Relaxed structures from a DFT study of interstitial H in amorphous InGaZnO4

They can include metastable forms and reference structures, such as a clean host or a free molecule. Learned potentials proposed many of the starting structures, and made any amorphous part.

A periodic cell (Ga24HIn24O96Zn24, charge -1), relaxed in r2SCAN:
169
Lattice="12.9591 0 0 0 12.9591 0 0 0 12.9591" pbc="T T T"
O 7.571 0.459 0.118
O 10.425 0.624 0.25
Zn 1.172 10.201 0.236
O 3.357 5.789 0.272
In 5.393 6.196 0.363
Zn 11.282 9.822 0.51
In 10.253 2.655 0.604
Zn 8.779 8.313 0.799
In 12.018 6.917 0.96
O 0.43 0.976 1.173
O 7.679 6.8 1.18
O 2.745 9.676 1.199
Zn 11.814 12.763 1.224
O 9.593 4.492 1.273
O 12.627 10.979 1.313
O 6.702 2.576 1.502
In 2.59 4.322 1.569
O 10.495 8.352 1.551
O 6.021 9.572 1.645
In 4.322 11.042 1.568
O 8.914 11.373 1.629
O 3.468 12.937 1.643
Ga 7.102 0.829 1.876
O 4.064 2.941 2.003
O 0.64 3.98 2.232
Zn 1.627 12.71 2.156
O 5.611 5.404 2.256
O 0.777 7.015 2.292
Ga 7.301 10.798 2.257
O 6.151 12.279 2.391
O 10.972 2.538 2.634
Ga 5.692 3.593 2.656
In 2.261 8.343 2.688
Ga 3.697 1.374 2.837
O 11.445 5.971 2.922
Ga 7.647 6.299 2.974
O 8.469 0.902 3.11
In 12.94 2.163 3.096
Ga 0.329 5.502 3.234
O 4.119 7.692 3.156
Zn 9.744 12.336 3.247
O 11.614 12.501 3.205
In 10.117 4.32 3.335
Ga 12.55 10.901 3.256
O 1.383 11.278 3.372
O 1.958 1.357 3.521
O 2.859 5.21 3.532
O 8.06 4.589 3.611
Zn 10.663 7.842 3.637
O 7.443 9.962 3.846
O 4.205 10.715 3.788
Ga 4.6 5.992 3.878
In 5.52 9.031 3.906
O 11.892 9.376 4
O 5.053 1.315 4.104
O 6.368 7.014 4.13
O 8.873 7.25 4.12
O 5.398 4.104 4.445
Zn 5.053 12.349 4.462
O 1.898 8.962 4.664
O 0.284 4.846 4.938
Ga 2.44 10.813 4.908
In 7.991 0.975 5.067
O 12.895 1.693 5.15
O 9.304 11.97 5.182
Zn 7.199 4.448 5.314
O 3.044 12.611 5.397
Ga 1.745 1.206 5.47
O 10.609 4.029 5.46
Ga 7.558 7.64 5.537
In 2.325 4.856 5.617
H 1.748 6.671 5.562
O 11.394 7.173 5.614
Zn 7.914 10.583 5.572
O 6.649 12.38 5.733
O 4.227 6.225 5.757
In 12.916 8.96 5.829
In 4.837 2.582 5.925
O 2.729 2.776 5.908
Ga 11.774 5.373 5.923
O 7.052 2.591 6.027
O 6.187 8.966 6.003
O 0.671 10.962 5.98
Zn 11.388 2.282 6.178
In 2.929 7.967 6.346
O 9.536 1.402 6.534
O 7.176 6.007 6.545
O 8.745 8.867 6.459
O 3.456 10.092 6.568
Ga 9.906 12.501 6.843
Ga 10.307 7.954 6.913
O 1.388 0.411 7.281
Ga 5.382 5.988 7.329
O 11.379 9.394 7.282
O 4.715 1.01 7.433
O 1.133 8.216 7.433
Ga 0.141 11.936 7.379
In 3.339 12.114 7.443
Ga 6.259 12.798 7.495
O 4.883 4.151 7.558
O 11.518 12.816 7.59
Zn 8.123 2.382 7.68
O 12.238 5.452 7.693
O 2.122 5.144 7.766
In 5.297 9.44 7.934
O 4.33 7.469 7.983
O 8.74 11.663 8.005
O 12.44 2.468 8.143
O 9.698 6.804 8.191
O 5.267 11.486 8.208
Zn 8.597 9.722 8.325
Zn 8.142 5.675 8.379
O 7.135 0.953 8.637
In 0.832 6.597 8.649
Zn 1.381 1.768 8.671
Ga 3.391 4.23 8.678
O 8.424 3.82 8.829
Ga 12.2 4.094 8.891
O 6.312 6.065 9.105
O 7.012 9.084 9.145
Zn 11.916 9.526 9.127
O 0.034 11.14 9.111
Zn 11.621 1 9.245
O 2.979 2.562 9.312
O 2.672 12.309 9.387
In 4.894 1.58 9.532
Zn 8.541 12.934 9.573
O 9.866 1.402 9.817
O 9.93 9.275 9.831
O 4.11 9.467 9.802
O 12.292 7.704 9.852
O 10.823 4.419 10.104
In 4.025 7.438 10.117
Ga 9.41 3.157 10.222
O 0.458 4.67 10.183
O 3.918 5.201 10.214
In 10.325 7.047 10.187
Zn 7.031 7.604 10.339
Ga 1.082 12.066 10.294
Zn 5.956 4.667 10.393
O 2 7.067 10.442
O 0.349 0.856 10.452
O 5.991 2.8 10.72
O 4.974 0.028 10.814
O 8.472 6.447 10.824
In 3.853 11.228 10.803
O 8.185 11.819 11.129
Ga 9.048 10.145 11.179
In 2.214 5.124 11.546
Zn 0.515 7.688 11.457
Ga 12.051 4.83 11.638
O 5.467 7.612 11.739
O 1.837 11.277 11.742
Zn 6.371 12.447 11.914
O 8.819 3.231 11.957
O 10.78 6.189 12.213
O 7.969 9.105 12.238
In 0.662 1.973 12.305
O 6.577 4.851 12.311
O 10.325 10.924 12.263
O 11.914 3.136 12.351
Zn 6.835 2.825 12.46
O 0.384 5.884 12.533
O 5.126 10.969 12.504
O 2.143 3.317 12.591
In 8.64 5.388 12.641
Zn 6.034 9.274 12.617
O 12.826 8.709 12.864
Ga 9.142 12.315 12.893

A periodic cell (Ga24HIn24O96Zn24, charge -1), relaxed in HSE06:
169
Lattice="12.9591 0 0 0 12.9591 0 0 0 12.9591" pbc="T T T"
O 7.547 0.439 0.136
Zn 1.186 10.181 0.228
O 10.403 0.62 0.276
O 3.353 5.766 0.254
In 5.381 6.163 0.336
Zn 11.309 9.817 0.509
In 10.271 2.649 0.59
Zn 8.787 8.299 0.79
In 12.033 6.92 0.952
O 0.436 0.977 1.161
O 7.707 6.779 1.183
O 2.736 9.673 1.234
Zn 11.828 12.759 1.209
O 9.6 4.467 1.256
O 12.648 10.975 1.312
O 6.673 2.571 1.501
O 10.51 8.341 1.534
In 2.591 4.325 1.565
In 4.311 11.028 1.584
O 6.012 9.591 1.663
O 8.883 11.386 1.662
O 3.469 12.919 1.656
Ga 7.095 0.836 1.888
O 4.035 2.925 1.991
O 0.659 3.98 2.25
O 5.574 5.398 2.228
Zn 1.626 12.708 2.161
O 0.781 7.018 2.291
Ga 7.275 10.812 2.291
O 6.142 12.297 2.417
O 11 2.546 2.614
Ga 5.651 3.595 2.631
In 2.256 8.339 2.713
Ga 3.688 1.363 2.838
O 11.453 5.968 2.904
Ga 7.684 6.328 2.98
O 8.453 0.926 3.128
In 12.954 2.164 3.092
Ga 0.334 5.508 3.23
O 4.104 7.704 3.194
Zn 9.747 12.378 3.24
O 11.616 12.497 3.183
In 10.144 4.314 3.312
Ga 12.551 10.905 3.253
O 1.372 11.292 3.393
O 1.954 1.349 3.52
O 2.874 5.203 3.525
O 8.115 4.635 3.618
Zn 10.672 7.848 3.631
O 4.204 10.719 3.801
Ga 4.606 5.996 3.869
In 5.495 9.03 3.946
O 7.384 9.992 3.889
O 11.891 9.39 4.012
O 5.026 1.317 4.114
O 6.369 7.004 4.102
O 8.86 7.318 4.121
O 5.409 4.092 4.423
Zn 5.085 12.348 4.452
O 1.881 8.97 4.667
O 0.307 4.897 4.944
Ga 2.433 10.816 4.915
In 8.003 0.992 5.081
O 12.912 1.708 5.14
O 9.348 12 5.186
Zn 7.198 4.448 5.283
O 10.647 4.035 5.432
O 3.035 12.608 5.413
Ga 1.756 1.21 5.47
H 1.781 6.683 5.544
Ga 7.53 7.639 5.537
In 2.344 4.865 5.609
O 11.375 7.176 5.616
Zn 8.027 10.594 5.551
O 6.68 12.409 5.733
O 4.235 6.217 5.754
In 12.909 8.977 5.836
In 4.839 2.584 5.921
O 2.741 2.784 5.89
Ga 11.785 5.387 5.919
O 7.05 2.597 6.024
O 6.119 8.87 6.018
O 0.67 10.961 6.003
Zn 11.404 2.296 6.17
In 2.928 7.968 6.343
O 9.539 1.416 6.534
O 7.174 6 6.532
O 8.719 8.878 6.468
O 3.44 10.079 6.568
Ga 10.288 7.957 6.905
Ga 9.919 12.528 6.856
O 1.394 0.418 7.285
Ga 5.382 5.992 7.321
O 11.366 9.383 7.28
O 4.719 1.018 7.443
O 1.124 8.198 7.413
Ga 0.149 11.95 7.388
In 3.344 12.099 7.437
Ga 6.251 12.808 7.484
O 4.876 4.158 7.55
O 11.532 12.836 7.59
Zn 8.104 2.38 7.687
O 12.232 5.456 7.694
O 2.108 5.134 7.758
In 5.295 9.421 7.938
O 4.316 7.455 7.993
O 8.779 11.66 8.01
O 5.269 11.467 8.147
O 12.448 2.481 8.16
O 9.682 6.827 8.201
Zn 8.591 9.724 8.348
Zn 8.145 5.663 8.352
O 7.145 0.934 8.629
In 0.831 6.597 8.634
Zn 1.383 1.778 8.667
Ga 3.388 4.236 8.667
O 8.439 3.816 8.829
Ga 12.203 4.107 8.894
O 6.325 6.054 9.096
O 7.002 9.075 9.143
Zn 11.903 9.53 9.121
O 0.021 11.151 9.115
Zn 11.633 1.008 9.253
O 2.985 2.567 9.304
O 2.674 12.273 9.373
In 4.871 1.566 9.54
Zn 8.549 12.928 9.577
O 9.876 1.399 9.826
O 12.278 7.699 9.838
O 4.124 9.459 9.807
O 9.923 9.282 9.859
O 10.829 4.406 10.107
In 4.008 7.439 10.115
Ga 9.419 3.151 10.22
O 0.454 4.678 10.187
O 3.906 5.206 10.206
In 10.317 7.058 10.19
Zn 7.021 7.588 10.335
Ga 1.09 12.059 10.289
Zn 5.942 4.655 10.38
O 1.994 7.06 10.425
O 0.366 0.847 10.472
O 5.962 2.787 10.716
In 3.845 11.21 10.805
O 4.981 12.95 10.779
O 8.485 6.479 10.865
O 8.19 11.823 11.142
Ga 9.043 10.15 11.206
Zn 0.492 7.661 11.438
In 2.209 5.12 11.537
Ga 12.052 4.827 11.638
O 5.447 7.602 11.745
O 1.843 11.254 11.725
O 8.822 3.225 11.95
Zn 6.358 12.424 11.918
O 10.795 6.185 12.207
In 0.668 1.975 12.306
O 11.924 3.13 12.346
O 6.586 4.849 12.295
O 7.958 9.125 12.261
O 10.305 10.921 12.303
Zn 6.834 2.826 12.45
O 0.386 5.877 12.533
O 5.1 10.958 12.514
O 2.13 3.322 12.581
In 8.646 5.376 12.643
Zn 6.023 9.265 12.636
O 12.837 8.7 12.85
Ga 9.123 12.311 12.921

A periodic cell (Ga24HIn24O96Zn24, charge -1), relaxed in r2SCAN:
169
Lattice="12.9591 0 0 0 12.9591 0 0 0 12.9591" pbc="T T T"
O 10.488 0.603 0.125
Ga 9.178 12.253 0.099
O 7.611 0.354 0.217
Zn 1.094 10.184 0.21
O 3.301 5.763 0.293
In 5.347 6.192 0.372
In 10.225 2.62 0.545
Zn 11.218 9.755 0.655
Zn 8.656 8.38 0.78
O 7.527 9.929 0.855
In 11.954 6.878 0.961
O 0.506 0.91 1.096
Zn 11.861 12.742 1.115
O 9.625 4.482 1.224
O 7.628 6.755 1.169
O 2.667 9.698 1.179
O 12.564 10.963 1.351
O 6.579 2.54 1.479
In 2.505 4.287 1.583
O 10.411 8.249 1.574
In 4.341 10.949 1.619
O 3.535 12.854 1.685
Ga 7.107 0.844 1.936
H 5.44 9.502 1.98
O 9.232 11.716 1.957
O 3.952 2.893 2.058
Zn 1.665 12.616 2.113
O 5.497 5.356 2.244
O 0.755 6.998 2.235
O 0.597 3.916 2.407
Ga 7.614 10.908 2.354
O 6.271 12.237 2.51
O 10.912 2.431 2.6
Ga 5.585 3.559 2.66
In 2.186 8.379 2.665
Ga 3.662 1.305 2.882
O 11.441 5.942 2.952
Ga 7.635 6.317 2.978
In 12.882 1.987 3.082
O 8.442 1.198 3.172
O 4.032 7.685 3.153
O 11.879 12.738 3.207
In 10.121 4.274 3.284
Ga 0.34 5.531 3.267
Ga 12.543 10.979 3.292
O 1.409 11.175 3.349
Zn 9.995 12.919 3.306
O 1.912 1.24 3.517
O 8.077 4.619 3.629
O 2.783 5.191 3.554
Zn 10.586 7.853 3.614
Ga 4.524 5.997 3.845
O 7.349 9.966 3.878
O 4.148 10.744 3.918
In 5.423 9.038 3.951
O 11.821 9.446 3.962
O 5.052 1.292 4.118
O 6.288 6.975 4.1
O 8.779 7.316 4.142
Zn 5.175 12.315 4.423
O 5.332 4.101 4.46
O 1.875 8.867 4.696
Ga 2.417 10.823 4.943
In 7.974 1.05 5.116
O 0.476 5.453 5.091
O 9.43 12.14 5.149
O 12.917 1.787 5.191
Zn 7.137 4.485 5.296
O 10.792 4.062 5.357
Zn 8.165 10.673 5.433
O 2.986 12.625 5.439
Ga 1.716 1.15 5.478
Ga 7.447 7.655 5.546
In 2.372 4.733 5.623
O 11.264 7.249 5.581
O 3.988 6.245 5.737
O 6.722 12.396 5.74
In 12.856 8.936 5.759
In 4.838 2.534 5.949
O 2.732 2.692 5.905
Ga 11.78 5.495 5.921
O 0.599 10.954 5.919
O 5.938 8.765 6.02
O 7.02 2.644 6.069
Zn 11.414 2.354 6.229
In 2.977 8.052 6.362
O 8.638 8.975 6.419
O 9.546 1.492 6.58
O 7.078 6.021 6.557
O 3.344 10.137 6.637
Ga 10.209 8.049 6.891
Ga 9.889 12.597 6.886
O 1.088 7.911 7.178
O 11.372 9.425 7.238
O 1.341 0.374 7.315
Ga 5.316 6.006 7.358
Ga 0.115 11.896 7.367
O 4.751 0.977 7.456
O 4.793 4.184 7.51
In 3.355 12.155 7.47
Ga 6.334 12.746 7.523
Zn 8.063 2.375 7.727
O 2.046 5.076 7.723
O 12.128 5.464 7.714
O 11.489 12.75 7.689
O 4.251 7.456 8.011
In 5.278 9.421 7.974
O 8.636 11.74 7.953
O 12.411 2.457 8.14
O 9.602 6.907 8.166
O 5.284 11.462 8.193
Zn 8.529 9.804 8.329
Zn 8.101 5.692 8.467
O 7.101 0.952 8.701
Zn 1.347 1.757 8.668
Ga 3.337 4.209 8.68
In 0.785 6.541 8.668
O 8.37 3.821 8.836
Ga 12.144 4.082 8.879
O 6.207 6.07 9.126
O 7 9.002 9.077
Zn 11.888 9.553 9.098
O 0.14 11.064 9.072
Zn 11.587 1.005 9.278
O 2.959 2.528 9.299
O 2.739 12.359 9.439
In 4.859 1.494 9.579
O 9.97 9.392 9.742
Zn 8.498 12.93 9.653
O 9.822 1.399 9.814
O 12.248 7.714 9.82
O 4.09 9.463 9.823
O 10.8 4.333 10.116
O 0.421 4.695 10.147
Ga 9.341 3.152 10.23
O 3.838 5.191 10.212
In 10.231 7.155 10.183
In 4.014 7.43 10.16
Ga 1.113 12.063 10.263
O 0.33 0.834 10.427
Zn 5.894 4.653 10.393
O 1.958 7.093 10.438
Zn 7.088 7.546 10.352
O 8.474 6.149 10.61
O 5.897 2.794 10.738
In 3.851 11.2 10.881
O 5.014 12.933 10.905
O 8.153 11.741 11.129
Ga 9.044 10.102 11.176
Zn 0.442 7.698 11.443
Ga 11.983 4.834 11.608
In 2.158 5.144 11.563
O 1.807 11.271 11.742
O 5.454 7.624 11.775
O 8.157 8.617 11.755
O 8.747 3.188 11.967
Zn 6.405 12.346 12.01
O 10.717 6.217 12.166
In 0.642 1.959 12.266
O 6.534 4.862 12.3
O 11.915 3.149 12.363
O 10.212 10.813 12.404
Zn 6.746 2.853 12.469
O 0.314 5.878 12.514
Zn 6.269 9.279 12.485
O 2.084 3.331 12.599
In 8.611 5.391 12.607
O 5.144 10.855 12.557
O 12.754 8.702 12.864

A periodic cell (Ga24HIn24O96Zn24, charge -1), relaxed in HSE06:
169
Lattice="12.9591 0 0 0 12.9591 0 0 0 12.9591" pbc="T T T"
Ga 9.164 12.265 0.102
O 7.591 0.352 0.217
O 10.472 0.608 0.153
Zn 1.096 10.171 0.206
O 3.312 5.738 0.279
In 5.348 6.169 0.353
In 10.247 2.627 0.541
Zn 11.23 9.758 0.631
Zn 8.648 8.376 0.785
In 11.967 6.889 0.949
O 7.476 9.879 0.9
O 0.5 0.918 1.1
Zn 11.86 12.75 1.132
O 9.622 4.469 1.213
O 7.649 6.732 1.165
O 2.642 9.694 1.215
O 12.567 10.962 1.348
O 6.577 2.543 1.489
In 2.518 4.287 1.578
O 10.423 8.25 1.553
In 4.306 10.941 1.624
O 3.525 12.845 1.701
Ga 7.124 0.855 1.941
O 9.185 11.71 1.95
O 3.947 2.886 2.048
H 5.419 9.54 2.005
Zn 1.656 12.632 2.141
O 5.485 5.362 2.23
O 0.757 7.006 2.236
O 0.626 3.92 2.407
Ga 7.57 10.908 2.353
O 6.269 12.265 2.515
O 10.946 2.465 2.583
Ga 5.568 3.568 2.647
In 2.189 8.366 2.689
Ga 3.658 1.305 2.884
O 11.451 5.94 2.926
Ga 7.651 6.335 2.977
In 12.892 2.007 3.086
O 8.45 1.189 3.19
O 4.034 7.704 3.176
O 11.857 12.72 3.203
In 10.137 4.282 3.267
Ga 0.342 5.532 3.252
Ga 12.54 10.973 3.285
Zn 9.972 12.859 3.322
O 1.393 11.192 3.374
O 1.911 1.254 3.517
O 2.805 5.194 3.546
O 8.117 4.655 3.64
Zn 10.593 7.86 3.603
Ga 4.532 6.01 3.841
O 7.309 10.002 3.897
O 4.143 10.758 3.939
In 5.406 9.054 3.98
O 11.824 9.451 3.979
O 5.024 1.295 4.132
O 6.291 6.982 4.086
O 8.772 7.36 4.127
O 5.341 4.1 4.446
Zn 5.216 12.315 4.399
O 1.871 8.87 4.702
Ga 2.412 10.827 4.952
In 7.983 1.062 5.124
O 0.489 5.444 5.072
O 12.922 1.779 5.181
O 9.436 12.123 5.163
O 10.819 4.063 5.338
Zn 7.138 4.486 5.28
Zn 8.206 10.643 5.428
Ga 1.721 1.161 5.482
Ga 7.44 7.653 5.54
O 2.957 12.628 5.461
In 2.384 4.747 5.611
O 11.268 7.234 5.574
O 3.981 6.26 5.735
O 6.732 12.44 5.747
In 12.858 8.945 5.77
In 4.836 2.541 5.942
O 2.738 2.711 5.888
Ga 11.802 5.49 5.912
O 5.94 8.757 6.026
O 0.607 10.941 5.956
O 7.015 2.646 6.065
Zn 11.424 2.354 6.224
In 2.975 8.056 6.37
O 8.646 8.95 6.424
O 7.075 6.025 6.544
O 9.541 1.484 6.572
O 3.337 10.127 6.64
Ga 10.215 8.019 6.885
Ga 9.894 12.596 6.89
O 1.091 7.899 7.169
O 11.371 9.393 7.242
O 1.34 0.386 7.329
Ga 5.326 6.012 7.359
Ga 0.12 11.911 7.377
O 4.733 1.001 7.474
O 4.786 4.198 7.496
In 3.344 12.146 7.468
Ga 6.291 12.779 7.507
Zn 8.051 2.373 7.728
O 2.048 5.081 7.711
O 12.143 5.46 7.706
O 11.501 12.776 7.665
O 4.261 7.459 8.014
In 5.286 9.421 7.977
O 8.696 11.713 7.973
O 5.271 11.459 8.143
O 12.412 2.468 8.153
O 9.611 6.897 8.174
Zn 8.544 9.783 8.331
Zn 8.111 5.68 8.473
O 7.111 0.935 8.683
Zn 1.345 1.76 8.683
Ga 3.336 4.218 8.667
In 0.791 6.54 8.658
O 8.403 3.809 8.835
Ga 12.15 4.092 8.882
O 6.226 6.056 9.119
O 6.999 9.003 9.069
Zn 11.876 9.551 9.098
O 0.105 11.086 9.086
Zn 11.593 1.004 9.274
O 2.961 2.542 9.297
O 2.727 12.327 9.429
In 4.833 1.497 9.595
Zn 8.504 12.911 9.636
O 9.831 1.383 9.828
O 12.249 7.704 9.807
O 9.966 9.37 9.774
O 4.109 9.463 9.828
O 10.814 4.317 10.123
O 0.425 4.707 10.146
Ga 9.359 3.136 10.232
O 3.832 5.198 10.2
In 10.243 7.148 10.179
In 4.003 7.437 10.155
Ga 1.109 12.059 10.267
Zn 5.88 4.651 10.395
O 1.962 7.088 10.424
Zn 7.089 7.549 10.351
O 0.343 0.833 10.451
O 8.491 6.171 10.632
O 5.884 2.786 10.735
In 3.838 11.19 10.878
O 5.002 12.914 10.878
O 8.143 11.742 11.132
Ga 9.025 10.104 11.184
Zn 0.432 7.673 11.428
Ga 11.995 4.832 11.609
In 2.163 5.141 11.557
O 1.809 11.252 11.73
O 5.428 7.607 11.775
O 8.113 8.643 11.764
O 8.76 3.185 11.964
Zn 6.387 12.336 12.006
O 10.738 6.214 12.159
In 0.648 1.962 12.28
O 6.546 4.858 12.291
O 11.929 3.148 12.362
O 10.181 10.813 12.418
Zn 6.762 2.851 12.463
O 0.325 5.876 12.513
Zn 6.241 9.276 12.486
O 2.079 3.334 12.59
In 8.62 5.384 12.606
O 5.115 10.854 12.56
O 12.757 8.697 12.844

A periodic cell (Ga24HIn24O96Zn24, charge -1), relaxed in r2SCAN:
169
Lattice="12.9591 0 0 0 12.9591 0 0 0 12.9591" pbc="T T T"
O 7.528 0.461 0.1
O 10.398 0.643 0.209
O 3.354 5.814 0.344
Zn 1.136 10.176 0.306
In 5.407 6.198 0.434
In 10.187 2.666 0.621
Zn 11.221 9.792 0.552
Zn 8.683 8.275 0.781
In 12.005 6.911 0.952
O 2.823 9.572 1.034
O 0.406 0.996 1.115
Zn 11.795 12.727 1.103
O 7.598 6.764 1.196
O 9.528 4.521 1.286
O 12.536 10.982 1.298
O 6.599 2.52 1.522
O 10.408 8.287 1.511
In 4.347 11.012 1.505
In 2.555 4.33 1.641
O 6.125 9.577 1.573
O 3.515 12.943 1.649
O 8.946 11.47 1.657
Ga 7.086 0.795 1.881
Zn 1.639 12.712 1.891
O 3.948 2.905 2.2
O 0.806 6.937 2.216
O 5.643 5.313 2.299
Ga 7.356 10.813 2.253
O 6.16 12.25 2.418
O 0.666 3.898 2.479
In 2.379 8.182 2.494
O 10.874 2.531 2.632
Ga 5.63 3.518 2.718
O 11.457 5.963 2.931
O 4.276 7.618 2.922
Ga 3.624 1.288 2.961
In 12.807 1.995 3.042
Ga 7.616 6.208 2.982
O 1.477 11.168 2.962
O 8.444 0.941 3.124
Zn 9.815 12.456 3.226
O 11.713 12.646 3.175
Ga 0.318 5.519 3.281
Ga 12.595 10.981 3.327
In 10.12 4.338 3.358
O 2.856 5.315 3.558
Zn 10.586 7.865 3.58
O 4.259 10.582 3.632
O 1.874 1.16 3.654
O 8.066 4.531 3.671
In 5.621 8.955 3.809
O 11.873 9.337 3.822
O 7.517 9.904 3.8
Ga 4.631 5.988 3.876
O 8.858 7.188 4.111
O 4.956 1.199 4.233
O 6.37 6.945 4.193
O 5.371 4.075 4.51
O 1.975 8.892 4.511
Ga 2.434 10.752 4.471
Zn 5.042 12.203 4.549
In 7.97 0.923 5.087
O 12.768 1.992 5.138
O 0.492 5.469 5.103
O 9.304 11.949 5.122
O 0.393 11.037 5.278
Zn 7.192 4.41 5.363
Ga 1.542 1.531 5.483
O 10.727 4.116 5.458
O 3.246 12.022 5.51
In 2.438 4.925 5.644
O 11.374 7.232 5.634
Ga 7.625 7.599 5.568
In 12.923 8.877 5.607
Zn 7.896 10.543 5.556
O 4.116 6.286 5.747
O 6.658 12.324 5.763
O 2.733 2.869 5.881
In 4.832 2.541 5.968
Ga 11.823 5.462 6
O 6.308 9.001 5.992
O 7.034 2.545 6.058
Zn 11.308 2.348 6.337
In 3.273 8.241 6.293
O 9.537 1.352 6.546
O 8.828 8.853 6.482
O 7.194 5.979 6.588
Ga 9.949 12.445 6.779
Ga 0.214 11.922 6.851
O 1.395 0.477 7.042
Ga 10.404 8.024 7.003
O 1.29 8.108 7.096
O 11.592 9.401 7.309
O 11.631 12.676 7.392
O 4.616 0.981 7.459
Ga 5.468 5.917 7.455
Ga 6.114 12.743 7.49
O 4.827 4.143 7.565
In 3.143 12.143 7.565
Zn 8.092 2.285 7.714
O 2.116 5.233 7.737
H 1.357 9.848 7.664
O 12.273 5.428 7.78
O 1.357 10.811 7.865
In 5.386 9.326 8.004
O 5.064 11.358 7.995
O 8.858 11.606 8.001
O 4.458 7.35 8.126
O 12.387 2.362 8.159
O 9.768 6.808 8.216
Zn 8.587 9.699 8.314
Zn 8.267 5.598 8.477
O 7.091 0.838 8.599
In 0.83 6.717 8.574
Ga 3.323 4.269 8.692
Zn 1.303 1.649 8.759
O 8.524 3.717 8.819
Ga 12.277 3.998 8.929
O 6.43 5.927 9.164
O 7.042 9.067 9.221
Zn 11.798 9.832 9.204
Zn 11.621 0.523 9.324
O 2.908 2.582 9.258
O 2.525 12.572 9.519
Zn 8.536 12.873 9.526
In 4.765 1.581 9.561
O 9.916 1.273 9.794
O 12.331 7.849 9.784
O 9.9 9.278 9.827
O 4.027 9.482 9.786
O 12.288 11.573 9.83
O 10.877 4.324 10.126
Ga 9.504 3.034 10.214
O 3.892 5.182 10.246
In 10.383 7.118 10.203
In 3.986 7.449 10.194
O 0.511 4.509 10.265
O 1.956 7.071 10.403
Zn 7.041 7.529 10.379
Ga 0.942 12.129 10.434
O 0.379 1.006 10.529
Zn 5.905 4.609 10.458
O 5.038 12.846 10.611
O 5.912 2.733 10.768
O 8.533 6.41 10.788
In 3.74 11.238 10.813
O 8.155 11.804 11.114
Ga 9.001 10.13 11.176
Zn 0.479 7.729 11.431
Ga 12.048 4.821 11.634
In 2.207 5.145 11.595
O 5.459 7.58 11.749
O 1.811 11.288 11.804
O 8.816 3.188 11.929
Zn 6.357 12.444 11.857
O 10.791 6.2 12.187
O 7.93 9.022 12.167
In 0.65 2.094 12.292
O 6.561 4.822 12.341
O 10.235 10.876 12.31
Zn 6.83 2.784 12.477
O 11.906 3.22 12.519
O 0.379 5.912 12.501
O 5.103 10.981 12.46
In 8.634 5.363 12.601
Zn 6.012 9.281 12.562
O 2.165 3.361 12.693
O 12.793 8.699 12.88
Ga 9.117 12.326 12.872
